Relaxed structures: amorphous SiO2/HfO2 with an oxide layer of 50% In and 50% P

Each slab has the added oxide between SiO2 below and HfO2 above. Learned potentials melted, quenched and relaxed it. DFT then relaxed only its middle, for up to 12 steps.

A slab (Hf24In4O112P4Si24), relaxed in r2SCAN:
168
Lattice="10.5 0 0 0 10.5 0 0 0 30" pbc="T T F"
O 3.506 0.895 5.273
O 6.03 0.002 5.401
O 0.724 1.404 5.424
O 8.492 1.073 5.501
O 3.828 8.836 5.712
Si 4.524 10.298 5.936
Si 2.151 1.126 6.156
Si 7.138 0.727 6.346
Si 9.848 1.529 6.281
O 7.426 4.479 6.33
O 1.508 7.546 6.274
O 4.62 3.964 6.386
O 1.972 4.996 6.482
O 9.909 5.659 6.564
O 9.697 3.078 6.687
Si 2.565 8.672 6.757
O 6.497 2.115 6.917
Si 0.924 6.165 6.948
O 1.912 10.171 6.878
Si 6.124 3.7 6.988
Si 8.919 4.444 7.035
O 2.488 2.455 7.052
Si 3.104 3.962 7.053
O 7.571 10.186 7.53
O 4.598 0.019 7.574
O 9.974 0.565 7.594
O 3.237 8.404 8.231
Si 8.942 10.105 8.412
O 6.092 4.233 8.532
O 3.309 4.565 8.518
O 0.801 6.593 8.517
O 9.435 8.549 8.646
O 8.658 4.427 8.654
Si 4.135 9.627 8.859
Si 10.425 7.546 9.508
Si 7.364 4.021 9.555
O 5.484 9.185 9.579
O 8.854 0.33 9.82
O 3.24 10.463 9.949
Si 3.587 4.861 10.051
O 4.588 6.176 10.223
O 7.55 2.598 10.271
O 1.032 8.298 10.421
O 2.143 5.21 10.647
O 9.504 6.699 10.569
O 7.059 5.188 10.785
Si 8.106 1.165 10.979
O 4.233 3.668 10.963
Si 5.874 9.43 11.137
Si 5.806 6.443 11.204
O 6.844 0.175 11.305
O 6.43 7.901 11.414
Si 3.206 0.04 11.594
Si 1.335 8.272 12.036
O 4.569 9.754 12.03
O 3.087 1.581 12.071
O 9.05 1.361 12.218
Si 1.851 5.42 12.229
Si 9.733 6.534 12.192
O 2.002 9.709 12.299
Si 3.667 3.064 12.402
O 0.266 5.319 12.47
O 2.28 6.991 12.478
Si 7.203 5.024 12.583
O 5.758 5.774 12.685
O 10.374 7.939 12.71
O 8.37 6.052 12.907
O 7.22 3.517 12.976
O 2.607 4.184 12.953
O 4.772 2.931 13.546
O 6.688 1.142 14.075
Si 6.277 2.653 14.065
In 8.742 0.875 14.202
O 8.954 2.747 15.152
O 9.72 10.089 15.296
O 6.556 3.474 15.457
O 2.408 8.366 15.464
O 0.368 6.603 15.798
P 8.013 3.45 16.124
P 1.64 7.307 16.223
O 8.441 4.899 16.331
O 2.611 6.003 16.445
O 5.177 9.502 16.99
O 7.487 0.073 17.291
In 3.02 9.765 17.326
In 9.686 10.424 17.272
O 1.292 0.412 17.38
O 7.905 2.699 17.426
O 0.979 3.478 17.371
In 10.235 5.078 17.363
O 7.423 8.13 17.542
O 1.393 8 17.588
P 6.575 9.413 17.608
O 4.148 4.45 17.795
P 3.445 5.755 17.769
O 4.29 7.026 17.886
Hf 1.336 2.057 18.632
O 3.332 1.019 18.795
O 2.376 5.907 18.932
O 9.773 1.321 18.969
O 9.877 6.604 19.022
O 9.568 4.039 19.203
O 9.857 9.169 19.206
O 6.254 9.344 19.222
O 6.312 1.454 19.351
O 6.352 3.936 19.373
O 2.908 8.914 19.407
Hf 8.059 2.644 19.488
Hf 4.652 2.662 19.548
O 6.406 6.78 19.568
Hf 1.028 7.808 19.618
Hf 8.174 7.76 19.58
O 2.699 3.285 19.654
Hf 4.702 7.794 19.758
O 1.212 1.061 20.609
Hf 2.929 0.019 20.793
Hf 9.91 0.065 20.767
Hf 2.653 4.899 20.85
Hf 9.861 5.142 20.84
Hf 6.379 0.148 20.884
Hf 6.365 5.219 20.866
O 4.323 6.293 20.909
O 8.194 1.159 21.009
O 1.089 6.37 20.993
O 4.543 1.205 21.098
O 8.238 6.369 21.057
O 8.058 9.106 21.173
O 8.066 3.837 21.298
O 4.607 3.857 21.271
O 1.03 9.101 21.251
O 4.68 9.155 21.302
O 0.953 3.878 21.388
O 2.811 5.013 22.954
O 6.316 5.012 22.95
O 9.826 5.012 22.954
O 2.82 10.262 22.962
O 6.324 10.263 22.963
O 9.825 10.264 22.958
O 6.32 7.736 23.146
O 9.819 7.738 23.149
O 2.823 2.486 23.155
O 6.327 2.487 23.152
O 9.826 2.486 23.157
O 2.819 7.737 23.155
Hf 1.074 3.604 23.442
Hf 4.573 3.602 23.436
Hf 8.077 3.601 23.439
Hf 1.069 8.854 23.443
Hf 4.571 8.854 23.446
Hf 8.071 8.854 23.442
Hf 2.825 1.017 24.545
Hf 6.326 1.019 24.545
Hf 9.825 1.015 24.546
Hf 2.817 6.264 24.539
Hf 6.318 6.267 24.535
Hf 9.819 6.268 24.539
O 1.07 4.974 24.916
O 4.566 4.973 24.905
O 8.07 4.976 24.906
O 1.072 10.223 24.917
O 4.574 10.224 24.919
O 8.079 10.224 24.916
O 1.076 2.166 24.973
O 4.577 2.166 24.965
O 8.075 2.167 24.972
O 1.066 7.417 24.969
O 4.571 7.414 24.967
O 8.067 7.416 24.966

A slab (Hf24In4O112P4Si24), relaxed in r2SCAN:
168
Lattice="10.5 0 0 0 10.5 0 0 0 30" pbc="T T F"
O 4.682 3.587 5.407
O 3.889 1.062 5.491
O 7.399 4.626 5.519
O 5.248 6.187 5.485
O 4.439 8.883 5.581
O 2.062 2.992 5.844
O 0.279 1.008 5.924
Si 5.783 4.693 5.902
Si 3.622 2.554 6.13
O 9.86 3.636 6.095
O 8.658 9.953 6.18
O 9.553 6.292 6.253
Si 5.192 7.603 6.279
Si 4.602 10.347 6.288
Si 0.587 2.57 6.416
Si 8.778 4.847 6.419
O 6.201 0.14 6.456
O 6.732 8.081 6.556
O 0.325 8.695 6.691
Si 10.162 10.208 6.721
Si 7.301 9.563 6.959
Si 10.303 7.266 7.345
O 5.727 4.439 7.495
O 4.367 7.405 7.65
O 3.867 2.398 7.75
O 4.069 10.345 7.834
O 0.714 2.523 8.031
O 8.222 4.952 7.966
O 1.017 6.368 7.961
O 10.142 0.188 8.275
O 9.318 7.638 8.589
O 7.586 9.566 8.561
Si 6.739 4.906 8.652
Si 4.22 1.172 8.776
Si 10.347 1.604 9.043
O 8.832 2.208 9.145
Si 4.479 6.776 9.123
O 3.219 5.763 9.314
O 5.956 6.163 9.291
O 5.7 1.313 9.43
Si 1.6 5.856 9.409
Si 8.507 8.657 9.545
O 1.027 4.418 9.818
O 6.952 3.929 9.908
O 3.192 1.034 10.034
O 4.272 7.932 10.232
Si 8.17 3 10.4
O 0.521 1.895 10.479
O 7.551 7.805 10.553
O 9.432 9.556 10.557
O 1.138 6.821 10.659
Si 6.177 1.083 10.981
Si 0.426 3.463 10.975
O 9.346 3.806 11.166
O 6.458 10.029 11.221
O 7.484 1.917 11.379
Si 3.498 0.815 11.629
Si 4.123 8.244 11.805
Si 6.957 8.622 11.829
O 4.935 1.502 11.926
O 3.589 9.744 11.977
Si 1.329 7.274 12.191
Si 9.644 9.528 12.187
O 1.231 3.697 12.328
O 2.933 7.35 12.495
O 5.597 7.976 12.483
O 0.461 8.589 12.463
O 2.421 1.423 12.631
O 8.243 8.882 12.784
O 9.959 0.425 12.868
Si 2.129 2.843 13.382
O 0.711 6.23 13.358
O 3.506 3.619 13.663
O 8.058 5.31 14.268
In 10.466 1.008 14.726
O 1.266 2.5 14.704
P 0.965 6.244 14.886
O 1.548 7.639 15.213
O 8.53 7.678 15.18
In 3.893 4.617 15.309
O 1.846 5.151 15.374
P 8.467 6.149 15.383
O 10.128 5.929 15.711
O 8.992 0.187 15.784
O 5.323 3.282 16.064
Hf 8.736 9.019 16.634
O 6.63 9.207 16.598
O 1.034 0.216 16.653
O 7.774 5.898 16.743
O 4.085 5.96 16.75
O 4.088 8.946 16.66
Hf 1.949 8.921 16.77
O 4.16 1.188 16.984
P 5.366 2.143 17.023
O 6.761 1.513 17.075
O 0.113 8.251 17.269
P 5.395 8.977 17.399
O 5.577 7.687 18.298
In 0.391 6.408 18.362
O 2.298 7.597 18.354
O 8.429 7.889 18.425
O 5.132 2.594 18.541
O 9.127 10.193 18.537
Hf 0.451 0.727 18.601
Hf 3.822 6.16 18.628
O 5.358 10.024 18.616
O 2.061 5.037 18.692
O 2.262 10.049 18.694
O 5.649 5.166 18.842
O 9.21 5.237 18.847
Hf 7.402 6.206 18.774
In 7.633 1.079 18.897
Hf 3.709 1.064 19.124
O 1.911 2.094 19.06
O 9.648 2.23 19.065
O 0.281 7.658 20.148
O 7.275 2.567 20.213
Hf 2.208 3.746 20.238
Hf 5.592 3.714 20.248
Hf 9.057 3.775 20.225
Hf 2.1 8.7 20.218
Hf 9.014 8.801 20.152
O 3.889 7.649 20.316
Hf 5.604 8.744 20.326
O 7.239 7.581 20.479
O 0.38 10.23 20.535
O 3.901 2.45 20.59
O 3.821 4.981 20.637
O 7.33 10.173 20.602
O 7.381 4.977 20.682
O 3.869 10.208 20.709
O 0.386 4.506 20.764
O 2.097 3.776 22.344
O 5.596 3.776 22.344
O 9.091 3.778 22.347
O 2.107 9.026 22.34
O 5.608 9.026 22.345
O 9.102 9.028 22.341
O 2.1 1.056 22.534
O 5.601 1.054 22.541
O 9.1 1.058 22.538
O 2.101 6.305 22.538
O 5.603 6.305 22.54
O 9.102 6.306 22.539
Hf 0.35 5.192 22.827
Hf 3.851 5.192 22.825
Hf 7.35 5.191 22.828
Hf 0.35 10.443 22.82
Hf 3.85 10.441 22.824
Hf 7.351 10.441 22.827
Hf 2.097 2.527 23.927
Hf 5.597 2.529 23.93
Hf 9.097 2.528 23.931
Hf 2.104 7.779 23.926
Hf 5.605 7.779 23.931
Hf 9.104 7.779 23.928
O 3.845 1.384 24.35
O 0.343 3.823 24.301
O 3.846 3.826 24.302
O 7.341 3.823 24.305
O 3.853 6.635 24.35
O 0.353 9.075 24.293
O 3.855 9.077 24.302
O 7.356 9.075 24.303
O 0.35 1.38 24.351
O 7.349 1.381 24.355
O 0.354 6.633 24.354
O 7.355 6.631 24.356

A slab (Hf24In4O112P4Si24), relaxed in r2SCAN:
168
Lattice="10.5 0 0 0 10.5 0 0 0 30" pbc="T T F"
O 6.337 0.711 5.42
O 6.951 3.549 5.35
O 4.456 2.57 5.721
O 8.089 6.135 5.676
O 9.718 8.455 5.733
Si 6.037 2.273 5.862
O 7.079 8.586 5.902
O 1.895 8.942 5.884
O 0.237 0.528 6.027
Si 7.242 4.876 6.322
Si 8.378 7.651 6.268
Si 0.393 9.435 6.326
Si 6.135 9.835 6.341
O 2.039 2.406 6.357
O 3.613 6.975 6.412
O 4.548 9.423 6.391
O 5.799 5.492 6.716
Si 3.227 8.515 6.739
O 9.952 2.892 6.848
Si 0.662 1.818 6.933
Si 3.451 2.865 6.976
O 3.433 4.455 7.258
Si 4.321 5.8 7.282
O 6.229 2.314 7.459
O 8.01 4.345 7.667
O 6.647 10.227 7.839
O 8.595 7.397 7.855
O 0.296 9.447 7.939
Si 8.977 3.139 8.131
O 2.76 8.645 8.313
O 3.767 2.085 8.394
Si 6.831 1.205 8.46
O 0.946 1.65 8.544
O 8.358 1.677 8.562
O 4.397 6.359 8.778
Si 1.286 8.733 9.001
O 0.512 7.299 9.177
Si 9.344 7.534 9.289
O 9.822 3.429 9.481
O 5.958 1.384 9.795
Si 4.936 7.422 9.833
O 6.249 8.166 9.77
Si 4.406 1.87 9.886
Si 0.264 2.168 9.924
O 9.205 8.961 10.097
O 8.711 6.376 10.209
O 1.247 9.5 10.42
O 3.613 0.679 10.666
O 10.013 0.957 10.726
O 1.374 2.772 10.911
O 4.416 3.198 10.858
O 3.817 7.507 10.956
Si 10.237 9.87 10.99
Si 8.321 6.091 11.733
O 6.727 5.909 11.954
O 9.143 4.728 12.102
Si 3.486 0.481 12.284
Si 1.551 2.562 12.507
Si 4.293 3.187 12.498
Si 3.598 7.819 12.54
O 10.166 9.46 12.552
O 3.686 9.444 12.723
O 2.008 1.016 12.764
O 8.811 7.245 12.775
O 4.53 1.606 12.92
O 2.765 3.545 12.936
O 2.201 7.189 12.964
O 0.197 2.954 13.269
O 5.223 4.271 13.252
Si 5.849 5.785 13.326
O 4.752 6.978 13.328
In 0.307 7.389 13.356
Si 9.578 4.066 13.513
O 6.549 9.839 13.622
In 8.571 9.249 13.968
O 8.244 3.591 14.297
O 10.013 5.344 14.483
O 6.781 5.962 14.648
O 9.116 0.664 14.823
O 10.042 8.154 15.089
P 6.163 9.892 15.111
O 4.689 9.246 15.287
O 6.023 0.847 15.615
In 7.608 2.143 15.617
Hf 8.361 5.49 15.696
O 7.204 9.067 15.839
O 2.358 8.451 16.031
P 9.978 0.986 16.125
O 10.452 2.378 16.056
P 3.649 9.126 16.482
O 0.427 10.361 16.469
O 7.778 3.905 16.826
Hf 0.318 8.328 16.931
O 3.444 0.056 16.985
O 8.925 6.826 17.09
O 8.74 0.943 17.177
O 4.303 8.265 17.579
O 0.952 6.8 18.181
O 4.816 4.791 18.543
O 9.6 9.048 18.474
O 1.197 1.765 18.624
O 6.678 1.936 18.725
O 1.761 9.214 18.707
Hf 2.663 0.545 18.806
In 2.881 7.255 18.776
O 3.745 2.521 18.907
Hf 7.912 3.788 18.859
O 7.097 5.729 18.864
O 7.057 9.074 18.92
O 2.446 4.909 19.011
Hf 8.298 7.372 18.963
Hf 8.232 0.358 19.08
P 3.679 4.037 19.243
O 9.54 4.853 19.242
O 9.014 2.273 19.59
O 4.417 0.169 19.942
Hf 0.607 5.59 20.108
O 4.496 7.326 20.088
Hf 0.315 1.963 20.342
Hf 5.495 1.961 20.286
Hf 5.708 5.657 20.31
Hf 0.393 8.982 20.257
Hf 5.63 9.031 20.318
O 9.701 7.283 20.381
O 9.644 0.09 20.489
O 6.797 3.782 20.671
O 4.19 3.996 20.72
O 1.746 7.322 20.749
O 1.706 0.327 20.756
O 6.832 0.361 20.782
O 1.203 3.75 20.83
O 6.923 7.336 20.807
O 0.473 2.053 22.417
O 5.721 2.053 22.424
O 0.473 5.554 22.418
O 5.722 5.553 22.424
O 0.473 9.052 22.419
O 5.723 9.052 22.423
O 3 2.048 22.619
O 8.248 2.048 22.619
O 3 5.548 22.617
O 8.249 5.549 22.618
O 3.001 9.048 22.615
O 8.251 9.047 22.619
Hf 1.888 0.298 22.903
Hf 7.137 0.297 22.908
Hf 1.888 3.798 22.902
Hf 7.136 3.798 22.908
Hf 1.887 7.298 22.901
Hf 7.137 7.298 22.908
Hf 4.473 2.047 24.008
Hf 9.725 2.047 24.003
Hf 4.472 5.547 24.008
Hf 9.724 5.548 24.004
Hf 4.472 9.046 24.006
Hf 9.725 9.046 24.005
O 0.52 0.302 24.375
O 3.328 0.297 24.43
O 5.769 0.3 24.38
O 8.58 0.297 24.431
O 0.52 3.799 24.374
O 3.328 3.799 24.43
O 5.769 3.8 24.382
O 8.58 3.798 24.43
O 0.521 7.301 24.376
O 3.327 7.298 24.429
O 5.768 7.301 24.381
O 8.579 7.297 24.432

A slab (Hf24In4O112P4Si24), relaxed in r2SCAN:
168
Lattice="10.5 0 0 0 10.5 0 0 0 30" pbc="T T F"
O 7.549 8.555 5.323
O 9.002 6.321 5.504
O 10.416 8.448 5.459
O 5.518 10.246 5.667
O 6.22 2.295 5.854
Si 8.935 7.883 5.864
O 3.552 1.296 5.964
O 8.865 1.651 6.047
O 2.024 6.709 6.116
O 2.268 9.375 6.076
O 0.997 1.225 6.192
Si 5.123 1.172 6.344
O 8.237 4.099 6.314
O 0.493 4.634 6.262
Si 1.264 8.144 6.363
Si 6.49 9.203 6.401
Si 9.44 5.14 6.532
Si 2.34 0.419 6.598
Si 7.66 2.62 6.566
Si 10.136 1.412 7.017
Si 1.809 5.321 6.983
O 3.163 4.462 7.285
O 5.609 8.139 7.257
O 7.305 10.165 7.45
O 8.773 8.165 7.472
O 9.89 0.076 7.896
O 0.75 8.021 7.912
O 5.156 1.197 7.982
O 10.246 2.674 8.046
O 9.471 5.821 8.01
O 2.434 0.303 8.208
O 7.465 2.416 8.17
Si 8.641 9.618 8.174
O 1.423 5.681 8.536
O 5.323 3.706 8.682
Si 4.047 4.688 8.677
O 4.529 6.225 8.688
Si 0.167 6.698 8.708
Si 5.025 7.752 8.733
Si 6.013 2.256 8.879
O 3.753 8.69 9.149
Si 2.884 9.959 9.485
Si 10.344 2.397 9.721
O 8.381 9.529 9.745
O 6.16 8.046 9.859
O 3.281 4.526 10.109
O 0.929 3.48 10.184
O 10.225 7.139 10.172
O 0.36 0.949 10.26
O 1.656 9.313 10.288
O 3.647 0.538 10.417
O 6.096 1.849 10.404
O 9.006 2.616 10.623
Si 7.245 8.877 10.72
Si 2.175 3.899 11.094
Si 0.827 10.272 11.292
Si 9.702 7.712 11.597
O 8.085 7.843 11.633
O 6.638 10.078 11.601
Si 6.249 1.134 11.844
Si 3.324 1.146 11.883
O 2.904 2.696 11.864
O 10.305 9.191 11.969
O 1.973 0.329 12.349
Si 8.947 2.467 12.268
O 1.535 4.818 12.309
O 4.795 1.112 12.614
O 7.393 2.017 12.612
O 10.082 6.572 12.661
O 9.443 3.955 12.811
O 9.935 1.341 12.854
Si 0.079 5.094 13.049
In 0.197 0.655 14.617
O 0.444 5.23 14.646
O 6.977 9.628 14.617
O 2.021 1.649 14.729
O 2.65 7.205 14.725
O 1.478 9.434 14.684
O 8.538 7.523 15.048
In 2.482 5.148 15.167
O 3.642 3.418 15.257
P 8.123 8.943 15.413
O 4.397 1.04 15.501
P 2.01 8.328 15.547
P 3.18 1.999 15.623
O 9.299 9.88 15.569
O 9.96 2.465 15.747
Hf 5.955 0.017 16.218
In 9.789 6.336 16.283
O 8.389 4.429 16.494
O 0.856 7.755 16.478
O 7.178 1.327 16.706
O 2.941 8.833 16.702
P 9.594 3.451 16.799
O 7.278 8.818 16.768
O 2.76 1.836 17.111
O 2.881 5.395 17.101
O 0.188 4.499 17.183
O 9.192 2.702 18.133
O 8.664 6.828 18.168
O 5.832 10.273 18.349
In 7.417 4.995 18.381
Hf 1.83 8.366 18.466
O 0.689 10.172 18.488
O 6.381 3.192 18.638
O 0.698 6.626 18.638
O 6.069 6.611 18.556
Hf 7.502 1.395 18.717
Hf 2.018 5.043 18.735
O 8.431 10.086 18.739
Hf 7.358 8.328 18.794
Hf 2.076 1.178 18.892
O 1.331 3.086 18.988
O 3.095 9.81 19.298
O 3.106 7.064 19.364
O 3.754 4.63 19.762
O 3.754 1.639 19.932
O 8.881 4.779 19.909
Hf 10.136 3.144 20.116
Hf 4.819 6.471 20.098
Hf 9.896 6.593 20.123
Hf 9.925 10.099 20.128
Hf 4.81 10.293 20.096
Hf 5.067 3.188 20.151
O 8.892 1.514 20.276
O 8.671 8.241 20.362
O 5.829 8.43 20.429
O 6.207 1.333 20.533
O 0.764 8.425 20.506
O 0.876 1.233 20.612
O 0.806 4.961 20.646
O 6.117 4.913 20.677
O 4.92 3.137 22.247
O 10.172 3.14 22.237
O 4.921 6.634 22.246
O 10.173 6.633 22.237
O 4.925 10.134 22.245
O 10.176 10.132 22.237
O 2.2 3.129 22.439
O 7.447 3.133 22.442
O 2.2 6.628 22.441
O 7.449 6.631 22.442
O 2.203 10.129 22.436
O 7.45 10.132 22.438
Hf 1.09 1.378 22.721
Hf 6.337 1.381 22.73
Hf 1.087 4.879 22.724
Hf 6.335 4.883 22.732
Hf 1.09 8.378 22.721
Hf 6.338 8.382 22.73
Hf 3.671 3.128 23.831
Hf 8.925 3.132 23.824
Hf 3.672 6.628 23.831
Hf 8.926 6.63 23.826
Hf 3.672 10.128 23.828
Hf 8.926 10.13 23.822
O 4.968 1.382 24.202
O 10.22 1.384 24.191
O 4.965 4.883 24.205
O 10.218 4.884 24.198
O 4.968 8.381 24.202
O 10.22 8.38 24.193
O 2.526 1.377 24.252
O 7.78 1.381 24.252
O 2.525 4.876 24.254
O 7.778 4.881 24.255
O 2.526 8.38 24.252
O 7.779 8.383 24.253

A slab (Hf24In4O112P4Si24), relaxed in r2SCAN:
168
Lattice="10.5 0 0 0 10.5 0 0 0 30" pbc="T T F"
O 5.884 4.93 5.435
O 6.747 2.186 5.521
O 7.482 9.965 5.587
O 4.007 6.961 5.719
O 6.456 7.503 5.733
O 4.28 2.982 5.884
O 2.08 8.963 5.927
O 2.395 1.121 6.003
Si 5.82 3.424 6.091
O 1.711 3.65 6.087
O 1.597 6.34 6.057
Si 5.43 6.338 6.162
Si 7.099 0.85 6.388
Si 2.645 7.499 6.409
O 8.898 7.745 6.446
Si 7.484 8.54 6.399
Si 2.865 2.581 6.524
O 9.919 5.189 6.506
Si 1.023 4.974 6.698
Si 1.762 10.338 6.758
O 0.201 0.15 7.087
O 5.765 0.5 7.287
Si 9.241 6.435 7.336
O 8.332 1.097 7.407
O 6.34 3.605 7.632
O 5.428 6.012 7.778
O 7.07 8.876 7.947
O 7.943 5.783 8.027
O 2.886 7.628 8.013
O 3.097 2.569 8.123
Si 9.657 0.679 8.218
O 2.472 10.2 8.201
O 1.308 4.886 8.3
Si 6.574 5.019 8.414
O 10.321 6.966 8.457
Si 6.027 9.979 8.538
Si 3.154 8.936 8.935
O 10.076 2.051 9.012
O 4.735 9.194 9.065
Si 0.493 5.791 9.419
O 9.466 10.05 9.358
O 6.571 0.389 9.746
Si 2.875 2.458 9.745
O 9.885 4.661 9.816
O 6.624 4.487 9.913
Si 10.411 3.144 10.129
O 1.518 3.167 10.306
O 2.829 0.965 10.366
O 2.427 8.852 10.36
O 4.133 3.172 10.476
O 1.158 6.259 10.862
O 6.408 6.814 10.967
Si 9.562 10.042 10.992
Si 2.149 10.246 11.203
Si 6.802 0.627 11.323
Si 6.653 5.282 11.303
O 0.559 0.023 11.384
O 9.646 2.899 11.538
O 8.406 0.57 11.557
O 9.264 8.578 11.608
O 6.033 1.94 11.87
Si 4.854 3.078 11.924
O 8.067 5.098 12.09
O 6.237 9.813 12.105
In 7.441 8.05 12.171
O 5.563 4.525 12.251
Si 1.229 5.918 12.486
Si 9.223 4.066 12.564
O 2.923 10.026 12.565
O 10.472 5.004 12.907
O 2.583 5.139 12.873
O 3.802 2.866 13.132
In 4.572 9.048 13.077
O 1.154 7.218 13.546
O 5.985 7.593 13.585
O 8.72 3.242 13.883
Si 3.123 4.069 14.033
In 5.743 5.989 14.819
O 4.026 9.528 14.916
O 1.905 3.606 14.991
O 4.205 4.772 14.984
O 1.922 0.63 15.118
O 7.485 4.993 15.136
P 1.16 7.281 15.153
P 8.151 3.639 15.287
P 3.322 0.169 15.61
O 0.492 8.594 15.574
O 4.254 1.36 15.746
O 0.303 6.115 15.678
O 2.581 7.141 15.667
O 7.32 2.489 15.807
O 9.351 3.774 16.247
O 5.386 7.251 16.448
Hf 0.904 4.344 16.517
Hf 0.743 10.384 16.616
O 6.251 9.716 16.654
O 9.78 1.074 16.788
O 2.898 10.011 16.946
Hf 5.801 1.563 17.119
P 5.933 8.437 17.355
O 2.28 5.138 17.718
Hf 3.542 6.751 17.656
O 5.596 3.352 17.761
Hf 8.874 2.398 18.07
O 0.484 3.428 18.248
O 7.109 7.858 18.171
O 4.681 8.542 18.27
O 7.31 1.164 18.426
O 1.261 0.301 18.507
O 4.63 0.82 18.564
O 7.982 4.129 18.735
O 2.198 7.879 18.689
O 4.74 5.869 18.847
Hf 3.131 9.816 19.1
Hf 5.672 4.216 19.534
O 9.615 8.694 19.59
Hf 2.067 4.062 19.662
O 3.879 3.521 19.843
O 9.348 2.34 20.013
Hf 7.946 7.734 20.005
O 9.606 6.213 20.07
Hf 5.894 0.606 20.189
In 0.297 0.825 20.236
Hf 0.73 7.624 20.158
Hf 8.832 4.428 20.465
O 1.686 5.825 20.601
O 7.149 5.752 20.626
O 7.064 9.453 20.612
O 4.297 9.93 20.585
O 1.551 2.45 20.681
O 6.558 2.535 20.666
O 1.557 9.465 20.658
O 0.269 0.716 22.301
O 5.52 0.713 22.303
O 0.265 4.203 22.311
O 5.516 4.202 22.305
O 0.267 7.702 22.3
O 5.518 7.703 22.298
O 2.793 0.706 22.492
O 8.044 0.709 22.499
O 2.79 4.202 22.505
O 8.041 4.206 22.508
O 2.789 7.699 22.489
O 8.041 7.707 22.496
Hf 1.674 2.453 22.791
Hf 6.925 2.457 22.793
Hf 1.673 5.95 22.79
Hf 6.926 5.955 22.787
Hf 1.678 9.453 22.778
Hf 6.928 9.457 22.786
Hf 4.26 0.702 23.882
Hf 9.513 0.707 23.886
Hf 4.261 4.201 23.888
Hf 9.509 4.205 23.894
Hf 4.258 7.7 23.877
Hf 9.51 7.706 23.883
O 0.301 9.457 24.245
O 5.549 9.454 24.25
O 3.11 2.449 24.317
O 0.301 2.453 24.265
O 5.549 2.455 24.262
O 8.362 2.455 24.321
O 0.3 5.957 24.262
O 3.111 5.956 24.314
O 5.549 5.954 24.254
O 8.36 5.961 24.316
O 3.111 9.451 24.303
O 8.362 9.456 24.314
